Relaxed structures from a DFT study of the Σ3 (441)/(225)[1-10] asymmetric tilt grain boundary in diamond-cubic Si

They can include metastable forms and reference structures, such as a clean host or a free molecule. Learned potentials proposed many of the starting structures, and made any amorphous part.

One form of the boundary (Si150), relaxed in r2SCAN:
150
Lattice="3.8497 0 0 0 22.1146 0.0063 1.9248 1.7513 35.636" pbc="T T T"
Si 3.85 4.877 0.164
Si 1.925 3.536 0.431
Si 1.925 13.203 0.578
Si 3.85 11.885 0.831
Si 3.85 21.613 1.07
Si 1.925 20.251 1.232
Si 1.925 7.918 1.554
Si 3.85 6.586 1.791
Si 3.85 16.19 1.954
Si 1.925 14.875 2.219
Si 1.925 2.539 2.567
Si 3.85 1.18 2.75
Si 3.85 10.918 2.978
Si 1.925 9.587 3.221
Si 1.925 19.116 3.285
Si 3.85 17.832 3.617
Si 3.85 5.619 3.928
Si 1.925 4.289 4.172
Si 1.925 13.933 4.383
Si 3.85 12.601 4.632
Si 1.925 20.738 4.928
Si 3.85 22.322 4.893
Si 1.925 8.616 5.365
Si 3.85 7.281 5.607
Si 3.85 16.944 5.806
Si 1.925 15.609 6.048
Si 1.925 1.178 6.166
Si 1.925 3.474 6.382
Si 3.85 11.632 6.779
Si 1.925 10.294 7.025
Si 1.925 19.946 7.138
Si 3.85 18.646 7.456
Si 3.85 4.03 7.588
Si 3.85 6.353 7.794
Si 1.925 14.65 8.2
Si 1.925 22.079 8.172
Si 3.85 13.309 8.443
Si 1.925 6.992 8.975
Si 1.925 9.324 9.194
Si 3.85 0.553 9.378
Si 3.85 17.713 9.615
Si 3.85 2.906 9.659
Si 1.925 16.346 9.857
Si 3.85 9.976 10.377
Si 3.85 12.314 10.6
Si 1.925 3.575 10.843
Si 1.925 5.927 11.076
Si 3.85 19.281 11.347
Si 3.85 21.614 11.48
Si 1.925 12.978 11.782
Si 1.925 15.321 12.005
Si 3.85 6.593 12.257
Si 3.85 8.942 12.494
Si 1.925 22.298 12.688
Si 1.925 2.539 12.961
Si 3.85 15.961 13.203
Si 3.85 18.294 13.45
Si 1.925 9.61 13.676
Si 1.925 11.957 13.909
Si 3.85 3.217 14.146
Si 3.85 5.569 14.377
Si 1.925 18.968 14.638
Si 1.925 21.314 14.837
Si 3.85 12.617 15.097
Si 3.85 14.961 15.335
Si 1.925 6.242 15.557
Si 1.925 8.59 15.802
Si 3.85 21.987 16.026
Si 3.85 2.216 16.281
Si 1.925 15.631 16.52
Si 1.925 17.974 16.772
Si 3.85 9.258 16.988
Si 3.85 11.604 17.225
Si 1.925 2.887 17.468
Si 1.925 5.234 17.684
Si 3.85 18.642 17.951
Si 3.85 20.989 18.167
Si 1.925 12.273 18.41
Si 1.925 14.618 18.648
Si 3.85 5.902 18.863
Si 3.85 8.245 19.116
Si 1.925 21.66 19.354
Si 1.925 1.889 19.609
Si 3.85 15.286 19.834
Si 3.85 17.634 20.079
Si 1.925 8.915 20.3
Si 1.925 11.259 20.538
Si 3.85 2.562 20.799
Si 3.85 4.909 20.997
Si 1.925 18.308 21.259
Si 1.925 20.659 21.49
Si 3.85 11.919 21.726
Si 3.85 14.266 21.96
Si 1.925 5.582 22.186
Si 1.925 7.916 22.433
Si 3.85 21.337 22.674
Si 3.85 1.578 22.948
Si 1.925 14.935 23.142
Si 1.925 17.283 23.379
Si 3.85 8.555 23.63
Si 3.85 10.898 23.853
Si 1.925 2.262 24.155
Si 1.925 4.595 24.289
Si 3.85 17.949 24.56
Si 3.85 20.301 24.792
Si 1.925 11.562 25.035
Si 1.925 13.9 25.258
Si 3.85 7.53 25.779
Si 1.925 6.163 26.021
Si 1.925 20.97 25.977
Si 1.925 23.323 26.257
Si 3.85 14.552 26.442
Si 3.85 16.884 26.66
Si 1.925 10.567 27.193
Si 3.85 9.226 27.435
Si 3.85 1.797 27.464
Si 1.925 17.523 27.842
Si 1.925 19.846 28.048
Si 1.925 5.23 28.18
Si 3.85 3.93 28.497
Si 3.85 13.582 28.611
Si 1.925 12.245 28.857
Si 3.85 20.402 29.253
Si 3.85 22.698 29.47
Si 3.85 8.267 29.588
Si 1.925 6.932 29.83
Si 1.925 16.595 30.028
Si 3.85 15.26 30.271
Si 1.925 1.554 30.743
Si 3.85 3.138 30.708
Si 1.925 11.275 31.004
Si 3.85 9.943 31.252
Si 3.85 19.587 31.463
Si 1.925 18.257 31.707
Si 1.925 6.044 32.018
Si 3.85 4.76 32.351
Si 3.85 14.29 32.415
Si 1.925 12.958 32.658
Si 1.925 22.696 32.885
Si 3.85 21.337 33.068
Si 3.85 9.001 33.416
Si 1.925 7.686 33.681
Si 1.925 17.29 33.845
Si 3.85 15.958 34.081
Si 3.85 3.625 34.404
Si 1.925 2.263 34.566
Si 1.925 11.991 34.805
Si 3.85 10.673 35.057
Si 3.85 20.34 35.204
Si 1.925 18.999 35.471
